Relaxed surfaces of RaBaO4 (Pnma)

Miller indices refer to the conventional cell with roughly a = 17.2 Å, b = 5.5 Å, c = 4.4 Å. A slab's termination, or an adsorbate's site, needn't be the most stable one. Unless it was free, the lattice is the bulk crystal's, which may come from another functional.

A (301) slab (12 Ba, 48 O and 12 Ra atoms), relaxed in r2SCAN+rVV10 with the first 24 atoms held:
72
Lattice="5.4539 0 0 0 21.683 0 0 0 25.9266" pbc="T T F"
O 1.363 19.367 11.445
Ra 4.09 18.686 11.609
O 1.363 17.929 11.844
O 1.363 12.36 12.112
O 1.363 6.814 12.202
O 4.09 9.557 12.232
O 4.09 16.083 12.196
O 4.09 3.873 12.349
O 4.09 14.635 12.454
Ba 1.363 15.236 12.581
Ba 1.363 4.155 12.895
Ra 1.363 9.579 12.932
Ra 4.09 6.788 12.994
Ba 4.09 12.212 13.031
Ba 4.09 1.131 13.345
O 1.363 1.732 13.472
O 1.363 12.494 13.577
O 1.363 0.284 13.731
O 1.363 6.81 13.694
O 4.09 9.553 13.724
O 4.09 4.007 13.814
O 4.09 20.121 14.083
Ra 1.363 19.364 14.317
O 4.09 18.683 14.481
O 1.363 0.172 7.995
Ra 4.09 21.09 8.102
O 1.363 20.427 8.448
O 1.363 14.987 8.639
O 1.363 9.455 8.731
O 4.09 12.183 8.743
O 4.09 6.512 8.834
O 4.09 18.64 8.769
Ba 1.363 17.847 9.088
O 4.09 17.246 9.195
Ra 1.363 12.265 9.442
Ra 4.09 9.45 9.506
Ba 1.363 6.832 9.591
Ba 4.09 14.843 9.677
Ba 4.09 3.824 9.905
O 1.363 4.451 10.096
O 1.363 15.099 10.112
O 1.363 9.481 10.223
O 4.09 12.144 10.241
O 4.09 6.644 10.317
O 4.09 1.124 10.381
O 1.363 3.025 10.415
Ra 1.363 0.38 10.719
O 4.09 21.394 10.857
O 1.363 16.656 15.07
Ra 4.09 15.987 15.208
O 4.09 13.342 15.511
O 1.363 15.243 15.545
O 1.363 9.723 15.61
O 1.363 4.223 15.686
O 4.09 6.886 15.703
O 4.09 1.267 15.815
O 4.09 11.916 15.831
Ba 1.363 12.543 16.022
Ba 1.363 1.524 16.25
Ba 4.09 9.535 16.335
Ra 1.363 6.917 16.42
Ra 4.09 4.101 16.485
O 1.363 20.804 16.731
Ba 4.09 20.203 16.839
O 1.363 9.855 17.093
O 1.363 4.184 17.183
O 4.09 6.912 17.196
O 1.363 19.41 17.157
O 4.09 1.38 17.288
O 4.09 17.623 17.479
Ra 1.363 16.96 17.824
O 4.09 16.194 17.932

A (201) slab (12 Ba, 48 O and 12 Ra atoms), relaxed in r2SCAN+rVV10 with the first 30 atoms held:
72
Lattice="5.4539 0 0 0 19.3415 0 0 0 29.4206" pbc="T T F"
Ra 4.09 16.777 12.151
O 1.363 7.458 12.435
O 1.363 16.075 12.519
Ba 4.09 1.809 13.115
O 1.363 2.423 13.132
O 4.09 4.723 13.058
O 4.09 14.323 13.197
O 1.363 1.046 13.647
O 4.09 12.945 13.712
Ba 1.363 13.559 13.729
O 1.363 10.645 13.786
O 4.09 18.635 14.325
O 4.09 7.91 14.409
Ba 4.09 10.666 14.716
Ra 1.363 17.933 14.693
O 1.363 5.207 14.874
O 4.09 17.292 14.977
Ra 1.363 8.058 15.093
O 1.363 11.041 15.203
O 4.09 2.341 15.548
Ra 4.09 5.324 15.658
O 1.363 15.431 15.774
O 4.09 8.175 15.877
Ba 1.363 2.716 16.035
Ra 4.09 14.791 16.058
O 1.363 5.472 16.342
O 1.363 14.089 16.426
O 1.363 0.437 17.039
O 4.09 2.737 16.965
Ba 4.09 19.164 17.022
O 1.363 19.314 8.115
Ra 4.09 18.608 8.33
O 1.363 17.975 8.79
O 4.09 16.25 9.362
Ba 1.363 15.494 9.803
O 1.363 12.607 9.877
O 4.09 14.942 10.015
O 4.09 1.21 10.386
O 4.09 9.881 10.503
Ra 1.363 0.493 10.768
Ba 4.09 12.657 10.922
O 1.363 7.174 10.971
O 4.09 19.209 11.036
Ra 1.363 10.074 11.171
O 1.363 12.988 11.305
O 4.09 4.402 11.607
Ra 4.09 7.311 11.733
O 1.363 17.403 11.86
O 4.09 10.116 11.982
Ba 1.363 4.766 12.291
O 4.09 12.269 16.95
O 4.09 10.917 17.505
O 1.363 18.391 17.488
Ba 1.363 11.546 17.585
O 1.363 8.713 17.69
O 4.09 5.947 18.298
O 4.09 16.771 18.308
Ba 4.09 8.663 18.44
Ra 1.363 16.014 18.611
O 1.363 3.322 18.74
O 4.09 15.418 18.947
Ra 1.363 6.107 18.999
O 1.363 9.113 19.123
O 4.09 0.45 19.449
Ra 4.09 3.36 19.557
Ba 1.363 0.782 19.816
O 4.09 6.242 19.761
O 1.363 3.551 20.22
O 1.363 17.848 20.676
O 4.09 0.857 20.87
Ba 4.09 17.409 20.886
O 1.363 16.493 21.26

A (001) slab (12 Ba, 48 O and 12 Ra atoms), relaxed in r2SCAN+rVV10:
72
Lattice="5.4539 0 0 0 17.241 0 0 0 33.2958" pbc="T T F"
O 4.09 14.507 8.168
Ba 1.363 13.849 8.908
O 4.09 13.569 9.305
O 1.363 16.514 9.763
O 1.363 11.412 10.199
Ra 4.09 16.139 10.295
O 1.363 15.593 10.942
Ba 4.09 11.955 11.117
O 1.363 12.417 11.283
O 4.09 1.535 11.458
Ra 1.363 1.007 12.04
O 4.09 9.339 11.972
O 4.09 14.502 12.445
Ra 1.363 9.768 12.493
O 4.09 0.608 12.629
O 1.363 3.693 13.219
O 4.09 10.197 13.198
Ba 1.363 14.033 13.195
O 1.363 7.137 13.54
O 4.09 13.485 13.499
Ba 4.09 3.045 13.661
Ra 4.09 7.617 14.199
O 1.363 16.601 14.172
O 1.363 2.729 14.352
O 1.363 11.472 14.564
O 1.363 8.008 14.752
Ra 4.09 16.121 14.751
O 4.09 4.871 15.336
Ba 4.09 11.893 15.38
O 1.363 15.696 15.355
Ba 1.363 5.329 15.582
O 1.363 12.434 15.677
O 4.09 1.534 15.811
O 4.09 9.284 16.29
Ra 1.363 1.083 16.442
O 4.09 5.837 16.437
Ra 1.363 9.704 16.853
O 4.09 14.458 16.859
O 4.09 0.663 17.006
O 4.09 10.155 17.485
O 1.363 3.813 17.619
Ba 1.363 13.95 17.714
Ba 4.09 3.272 17.916
O 1.363 7.076 17.941
O 4.09 13.491 17.96
Ra 4.09 7.501 18.545
O 1.363 16.628 18.544
O 1.363 2.852 18.732
O 1.363 11.35 18.943
O 1.363 7.981 19.124
Ra 4.09 16.237 19.096
Ba 4.09 11.665 19.634
O 4.09 4.864 19.797
O 1.363 15.757 19.756
O 4.09 1.577 20.098
Ba 1.363 5.413 20.101
O 1.363 12.313 20.077
O 4.09 9.229 20.667
Ra 1.363 1.148 20.802
O 4.09 5.881 20.851
O 4.09 0.718 21.323
Ra 1.363 9.628 21.256
O 4.09 10.155 21.838
O 1.363 3.796 22.013
Ba 4.09 3.335 22.179
O 1.363 6.973 22.353
Ra 4.09 7.519 23.001
O 1.363 2.792 23.097
O 1.363 7.894 23.533
O 4.09 4.948 23.991
Ba 1.363 5.229 24.387
O 4.09 5.886 25.128

A (501) slab (16 Ba, 64 O and 16 Ra atoms), relaxed in r2SCAN+rVV10 with the first 30 atoms held:
96
Lattice="5.4539 0 0 0 27.8842 0 0 0 27.3939" pbc="T T F"
Ra 4.09 19.473 12.023
O 4.09 22.345 11.977
O 4.09 16.575 12.122
O 1.363 25.088 12.562
O 1.363 19.319 12.706
Ra 1.363 22.191 12.661
O 4.09 13.367 13.38
O 4.09 21.967 13.421
Ba 4.09 24.716 13.415
O 4.09 27.206 13.462
O 4.09 0.788 13.574
O 1.363 2.663 13.694
Ra 4.09 3.455 13.656
O 1.363 4.155 13.667
O 4.09 6.179 13.726
Ra 1.363 6.879 13.738
O 4.09 7.671 13.7
Ba 4.09 10.463 13.659
Ba 1.363 27.756 13.735
O 1.363 9.546 13.82
O 1.363 11.013 13.932
Ba 1.363 13.503 13.979
O 1.363 16.251 13.973
O 1.363 24.852 14.014
Ra 4.09 16.028 14.733
O 4.09 18.9 14.687
O 4.09 13.131 14.832
O 1.363 21.643 15.272
O 1.363 15.874 15.417
Ra 1.363 18.746 15.371
O 4.09 20.257 7.936
O 4.09 6.368 8.179
Ba 1.363 7.186 8.202
O 4.09 7.856 8.233
O 1.363 9.716 8.254
Ra 4.09 10.455 8.269
O 1.363 11.192 8.327
O 4.09 13.182 8.3
Ra 1.363 13.849 8.338
Ba 4.09 17.366 8.302
O 4.09 14.668 8.353
O 1.363 16.478 8.488
O 1.363 17.931 8.641
O 1.363 23.125 8.563
Ba 1.363 20.372 8.763
Ra 4.09 22.938 9.309
O 4.09 25.768 9.26
O 4.09 20.025 9.406
O 1.363 0.639 9.828
O 1.363 22.788 10.017
Ra 1.363 25.683 9.956
O 1.363 6.062 10.661
O 4.09 16.884 10.691
O 4.09 25.365 10.702
Ba 4.09 0.251 10.804
O 1.363 7.546 10.812
O 4.09 2.689 10.936
Ra 4.09 6.795 10.868
Ba 4.09 13.883 10.935
Ba 1.363 3.267 10.975
O 4.09 4.15 11.016
O 4.09 9.662 10.984
Ra 1.363 10.315 11.024
O 4.09 11.152 10.997
O 1.363 13.005 11.043
O 1.363 14.461 11.208
O 1.363 0.39 11.285
Ba 1.363 16.933 11.28
O 1.363 19.721 11.285
Ba 4.09 21.378 15.918
O 4.09 9.903 16.088
O 4.09 18.642 16.149
O 4.09 23.808 16.056
O 4.09 25.264 16.188
Ra 4.09 0.041 16.336
O 1.363 0.683 16.332
O 4.09 2.71 16.442
Ra 1.363 3.43 16.414
O 4.09 4.199 16.393
O 1.363 6.071 16.392
Ba 4.09 6.939 16.385
O 1.363 7.536 16.427
Ba 1.363 24.38 16.401
O 1.363 27.08 16.352
Ba 1.363 9.993 16.581
O 1.363 12.691 16.643
O 1.363 21.524 16.756
Ra 4.09 12.461 17.409
O 4.09 15.415 17.355
O 4.09 9.622 17.539
O 1.363 17.843 17.893
O 1.363 12.29 18.086
Ra 1.363 15.134 18.056
Ba 4.09 17.723 18.609
O 4.09 15.075 18.809
O 1.363 17.525 19.351

A (101) slab (12 Ba, 48 O and 12 Ra atoms), relaxed in r2SCAN+rVV10 with the first 42 atoms held:
72
Lattice="5.4539 0 0 0 17.7894 0 0 0 32.0182" pbc="T T F"
O 4.09 14.782 12.208
Ra 1.363 0.843 12.874
O 4.09 4.689 12.885
Ba 1.363 14.154 12.894
O 1.363 7.917 12.972
O 4.09 13.551 13.013
O 4.09 0.28 13.292
Ba 1.363 5.161 13.277
O 1.363 11.324 13.59
O 4.09 5.386 14.18
Ba 4.09 11.548 14.493
O 1.363 16.429 14.478
O 1.363 3.159 14.757
O 4.09 8.792 14.798
Ba 4.09 2.556 14.876
O 1.363 12.021 14.885
Ra 4.09 15.867 14.896
Ra 1.363 9.087 15.434
O 1.363 15.262 15.409
O 1.363 1.927 15.562
O 1.363 6.257 15.845
O 4.09 9.373 16.173
O 4.09 13.702 16.456
O 4.09 0.367 16.609
Ra 4.09 6.543 16.585
O 4.09 3.609 17.133
Ba 1.363 13.074 17.142
Ra 1.363 17.552 17.122
O 1.363 6.837 17.22
O 4.09 12.471 17.261
Ba 1.363 4.082 17.525
O 4.09 16.99 17.54
O 1.363 10.244 17.838
O 4.09 4.306 18.428
Ba 4.09 10.468 18.741
O 1.363 15.349 18.726
O 1.363 2.079 19.005
O 4.09 7.712 19.046
Ba 4.09 1.476 19.124
O 1.363 10.941 19.133
Ra 4.09 14.787 19.144
O 1.363 0.848 19.81
O 4.09 15.88 8.18
Ba 1.363 15.07 8.763
O 4.09 14.685 9.045
O 1.363 12.354 9.356
O 1.363 17.48 10.245
Ba 4.09 12.639 10.365
O 4.09 9.846 10.586
Ra 4.09 16.964 10.639
O 1.363 13.049 10.659
Ra 1.363 10.169 11.183
O 1.363 16.306 11.174
O 1.363 7.305 11.609
O 4.09 10.402 11.976
O 4.09 1.472 12.396
Ra 4.09 7.626 12.37
Ra 1.363 8.003 19.648
O 1.363 14.157 19.622
O 1.363 5.228 20.042
O 4.09 8.325 20.409
Ra 4.09 5.46 20.835
O 4.09 17.113 20.845
O 4.09 2.581 21.359
O 1.363 5.783 21.432
Ra 1.363 16.455 21.379
Ba 1.363 2.99 21.653
O 4.09 15.939 21.773
O 4.09 3.276 22.662
O 1.363 0.945 22.974
Ba 4.09 0.559 23.255
O 1.363 17.539 23.838

A (201) slab (12 Ba, 48 O and 12 Ra atoms), relaxed in r2SCAN+rVV10:
72
Lattice="5.4539 0 0 0 19.3415 0 0 0 28.0904" pbc="T T F"
O 4.09 18.165 8.097
Ba 1.363 17.191 8.446
O 1.363 14.502 8.591
O 4.09 16.825 8.714
O 4.09 3.24 9.148
O 4.09 11.903 9.241
Ra 1.363 2.425 9.369
O 1.363 9.184 9.655
Ba 4.09 14.614 9.702
O 4.09 1.943 9.885
Ra 1.363 12.029 9.893
O 1.363 14.948 10.001
O 4.09 6.467 10.275
O 1.363 19.31 10.282
Ra 4.09 9.313 10.417
O 4.09 12.102 10.723
Ra 4.09 18.77 10.741
Ba 1.363 6.785 10.952
O 1.363 18.001 10.984
O 1.363 9.462 11.122
O 1.363 4.368 11.526
Ba 4.09 3.872 11.666
O 4.09 6.817 11.72
O 4.09 16.331 12.029
O 1.363 3.003 12.071
O 1.363 12.636 12.485
O 4.09 14.949 12.52
Ba 1.363 15.567 12.454
O 4.09 1.264 13.031
O 4.09 9.916 13.088
Ra 1.363 0.539 13.245
Ba 4.09 12.661 13.406
O 1.363 7.183 13.544
O 4.09 19.267 13.686
Ra 1.363 10.058 13.774
O 1.363 12.987 13.913
O 4.09 4.368 14.177
Ra 4.09 7.297 14.317
O 1.363 17.429 14.404
O 4.09 10.172 14.547
Ba 1.363 4.694 14.685
Ra 4.09 16.816 14.846
O 1.363 7.439 15.003
O 1.363 16.091 15.059
Ba 4.09 1.788 15.636
O 1.363 2.406 15.57
O 4.09 4.719 15.606
O 4.09 14.352 16.019
O 1.363 1.024 16.062
O 1.363 10.538 16.37
Ba 1.363 13.483 16.424
O 4.09 12.987 16.564
O 4.09 7.893 16.968
Ba 4.09 10.57 17.138
O 4.09 18.696 17.106
Ra 1.363 17.927 17.35
O 1.363 5.253 17.367
Ra 1.363 8.042 17.674
O 1.363 10.888 17.815
O 4.09 17.387 17.808
O 4.09 2.407 18.089
Ra 4.09 5.326 18.197
O 1.363 15.412 18.205
Ba 1.363 2.742 18.388
O 4.09 8.171 18.435
Ra 4.09 14.93 18.722
O 1.363 5.452 18.85
O 1.363 14.115 18.942
O 1.363 0.53 19.377
O 4.09 2.853 19.5
Ba 4.09 0.164 19.644
O 1.363 18.532 19.993

A (501) slab (16 Ba, 64 O and 16 Ra atoms), relaxed in r2SCAN+rVV10 with the first 42 atoms held:
96
Lattice="5.4539 0 0 0 27.8842 0 0 0 27.4893" pbc="T T F"
O 4.09 13.367 12.073
O 4.09 21.967 12.114
Ba 4.09 24.716 12.107
O 4.09 27.206 12.154
O 4.09 0.788 12.266
Ra 4.09 3.455 12.349
O 1.363 2.663 12.387
O 1.363 4.155 12.36
O 4.09 6.179 12.419
Ra 1.363 6.879 12.431
O 4.09 7.671 12.392
Ba 4.09 10.463 12.352
Ba 1.363 27.756 12.427
O 1.363 9.546 12.513
O 1.363 11.013 12.625
Ba 1.363 13.503 12.672
O 1.363 16.251 12.666
O 1.363 24.852 12.706
Ra 4.09 16.028 13.426
O 4.09 18.9 13.38
O 4.09 13.131 13.525
O 1.363 21.643 13.965
O 1.363 15.874 14.109
Ra 1.363 18.746 14.063
O 4.09 9.922 14.783
O 4.09 18.522 14.824
Ba 4.09 21.271 14.818
O 4.09 23.761 14.864
O 4.09 25.227 14.976
Ra 4.09 0.01 15.059
O 1.363 0.71 15.07
O 4.09 2.734 15.129
Ra 1.363 3.435 15.141
O 4.09 4.226 15.102
Ba 4.09 7.018 15.062
Ba 1.363 24.311 15.138
O 1.363 27.103 15.097
O 1.363 6.102 15.223
O 1.363 7.568 15.335
Ba 1.363 10.058 15.382
O 1.363 12.807 15.376
O 1.363 21.407 15.417
O 4.09 26.031 8.049
O 1.363 0.7 8.547
Ra 1.363 25.818 8.707
O 4.09 16.804 9.331
Ba 4.09 0.358 9.501
O 4.09 25.636 9.494
O 4.09 2.835 9.621
Ba 1.363 3.399 9.7
O 4.09 4.299 9.663
O 1.363 6.155 9.744
Ra 4.09 6.912 9.672
O 1.363 7.644 9.695
O 4.09 9.676 9.745
O 4.09 11.163 9.742
Ba 4.09 13.855 9.687
Ra 1.363 10.314 9.764
O 1.363 12.986 9.895
O 1.363 0.407 9.998
O 1.363 14.444 10.024
O 1.363 19.649 9.97
Ba 1.363 16.889 10.141
O 4.09 22.273 10.65
Ra 4.09 19.468 10.712
O 4.09 16.542 10.797
O 1.363 24.995 11.241
O 1.363 19.301 11.421
Ra 1.363 22.172 11.403
Ra 4.09 12.602 16.087
O 4.09 15.473 16.068
O 4.09 9.779 16.248
O 1.363 18.232 16.693
O 1.363 12.501 16.84
Ra 1.363 15.306 16.777
Ba 4.09 17.885 17.349
O 4.09 6.483 17.492
O 4.09 15.125 17.52
O 4.09 20.33 17.465
O 4.09 21.788 17.595
O 4.09 0.734 17.746
O 1.363 23.611 17.748
Ra 4.09 24.46 17.725
O 1.363 25.098 17.745
O 1.363 2.591 17.826
Ba 4.09 3.491 17.789
Ba 1.363 20.919 17.802
O 4.09 27.129 17.795
Ra 1.363 27.862 17.818
O 1.363 4.054 17.869
Ba 1.363 6.531 17.988
O 1.363 9.137 17.995
O 1.363 17.97 18.158
Ra 4.09 8.956 18.783
O 4.09 6.19 18.942
O 1.363 8.743 19.44

A (100) slab (4 Ba, 16 O and 4 Ra atoms), relaxed in r2SCAN+rVV10 with the first 12 atoms held:
24
Lattice="4.383 0 0 0 5.4539 0 0 0 31.9067" pbc="T T F"
O 4.158 1.363 12.226
Ra 3.512 4.09 12.685
O 2.969 1.363 13.127
O 1.414 4.09 14.425
Ra 0.871 1.363 14.867
O 0.225 4.09 15.326
O 3.209 1.363 16.58
Ba 2.389 4.09 17.021
O 2.126 1.363 17.575
O 4.317 4.09 18.597
Ba 0.198 1.363 19.152
O 1.018 4.09 19.592
O 3.247 1.363 8.053
Ba 4.287 4.09 8.502
O 4.295 1.363 9.093
O 2.254 4.09 9.872
Ba 1.997 1.363 10.461
O 1.186 4.09 10.88
O 2.368 1.363 20.924
Ra 3.09 4.09 21.338
O 3.494 1.363 21.891
O 0.857 4.09 22.883
Ra 1.206 1.363 23.438
O 2.007 4.09 23.837

A (100) slab (4 Ba, 16 O and 4 Ra atoms), relaxed in r2SCAN+rVV10:
24
Lattice="4.383 0 0 0 5.4539 0 0 0 31.8632" pbc="T T F"
O 0.764 4.09 8.02
Ra 1.491 1.363 8.381
O 1.885 4.09 9.008
O 3.563 1.363 9.854
Ba 4.094 4.09 10.448
O 0.211 1.363 10.891
O 2.308 4.09 12.233
Ba 1.9 1.363 12.721
O 1.206 4.09 13.202
O 4.113 1.363 14.319
Ra 3.528 4.09 14.843
O 2.945 1.363 15.236
O 1.438 4.09 16.627
Ra 0.855 1.363 17.02
O 0.27 4.09 17.544
O 3.177 1.363 18.661
Ba 2.483 4.09 19.142
O 2.075 1.363 19.63
O 4.172 4.09 20.972
Ba 0.289 1.363 21.415
O 0.82 4.09 22.009
O 2.498 1.363 22.855
Ra 2.892 4.09 23.482
O 3.62 1.363 23.843

A (301) slab (20 Ba, 80 O and 20 Ra atoms), relaxed in r2SCAN+rVV10 with the first 48 atoms held:
120
Lattice="5.4539 0 0 0 21.683 0 0 0 32.8969" pbc="T T F"
Ra 4.09 6.788 12.994
Ba 4.09 12.212 13.031
Ba 4.09 1.131 13.345
O 1.363 1.732 13.472
O 1.363 12.494 13.577
O 1.363 0.284 13.731
O 1.363 6.81 13.694
O 4.09 9.553 13.724
O 4.09 4.007 13.814
O 4.09 20.121 14.083
Ra 1.363 19.364 14.317
O 4.09 18.683 14.481
O 1.363 16.709 14.93
Ra 4.09 16.028 15.094
O 1.363 15.271 15.329
O 1.363 9.702 15.598
O 1.363 4.156 15.687
O 4.09 6.899 15.717
O 4.09 13.425 15.681
O 4.09 1.215 15.834
O 4.09 11.977 15.939
Ba 1.363 12.578 16.066
Ba 1.363 1.497 16.38
Ra 1.363 6.921 16.417
Ra 4.09 4.13 16.48
Ba 4.09 9.554 16.516
Ba 4.09 20.156 16.831
O 1.363 20.757 16.958
O 1.363 9.836 17.062
O 1.363 4.152 17.18
O 4.09 6.895 17.209
O 1.363 19.309 17.216
O 4.09 1.349 17.299
O 4.09 17.463 17.568
Ra 1.363 16.706 17.803
O 4.09 16.025 17.967
O 1.363 14.051 18.415
Ra 4.09 13.37 18.579
O 1.363 12.613 18.814
O 1.363 7.044 19.083
O 1.363 1.498 19.173
O 4.09 4.241 19.202
O 4.09 10.767 19.166
O 4.09 20.24 19.32
O 4.09 9.319 19.424
Ba 1.363 9.92 19.551
Ra 1.363 4.263 19.902
Ba 1.363 20.522 19.866
O 1.363 0.172 8.002
Ra 4.09 21.084 8.115
O 1.363 20.427 8.459
O 1.363 14.983 8.626
O 1.363 9.458 8.738
O 4.09 6.507 8.84
O 4.09 12.192 8.768
O 4.09 18.636 8.787
Ba 1.363 17.827 9.074
O 4.09 17.243 9.219
Ra 4.09 9.447 9.526
Ra 1.363 12.262 9.454
Ba 1.363 6.838 9.617
Ba 4.09 14.837 9.681
Ba 4.09 3.837 9.91
O 1.363 4.454 10.11
O 1.363 15.103 10.099
O 1.363 9.49 10.231
O 4.09 6.635 10.322
O 4.09 12.152 10.264
O 4.09 1.116 10.405
O 1.363 3.025 10.418
Ra 1.363 0.381 10.721
O 4.09 21.384 10.877
O 1.363 19.342 11.445
Ra 4.09 18.699 11.624
O 1.363 17.895 11.799
O 1.363 12.359 12.116
O 1.363 6.859 12.218
O 4.09 9.536 12.235
O 4.09 16.076 12.248
O 4.09 3.874 12.355
O 4.09 14.629 12.484
Ba 1.363 15.264 12.588
Ba 1.363 4.145 12.908
Ra 1.363 9.606 12.951
Ra 4.09 1.445 19.946
Ba 4.09 6.906 19.989
Ba 4.09 17.47 20.309
O 1.363 18.105 20.413
O 1.363 7.177 20.542
O 1.363 16.658 20.649
O 1.363 1.515 20.662
O 4.09 4.192 20.678
O 4.09 20.375 20.781
O 4.09 14.839 21.098
Ra 1.363 14.035 21.273
O 4.09 13.392 21.452
O 1.363 11.349 22.02
Ra 4.09 10.67 22.175
O 4.09 8.026 22.479
O 1.363 9.935 22.492
O 1.363 4.416 22.574
O 1.363 20.582 22.632
O 4.09 1.561 22.666
O 4.09 6.597 22.786
O 4.09 17.631 22.798
Ba 1.363 7.214 22.987
Ba 1.363 17.897 23.216
Ba 4.09 4.213 23.28
Ra 1.363 1.604 23.371
Ra 4.09 20.472 23.443
O 1.363 15.491 23.678
Ba 4.09 14.907 23.823
O 1.363 4.544 24.057
O 1.363 14.098 24.11
O 1.363 20.542 24.129
O 4.09 1.593 24.159
O 4.09 17.751 24.271
O 4.09 12.307 24.438
Ra 1.363 11.65 24.782
O 4.09 10.879 24.895
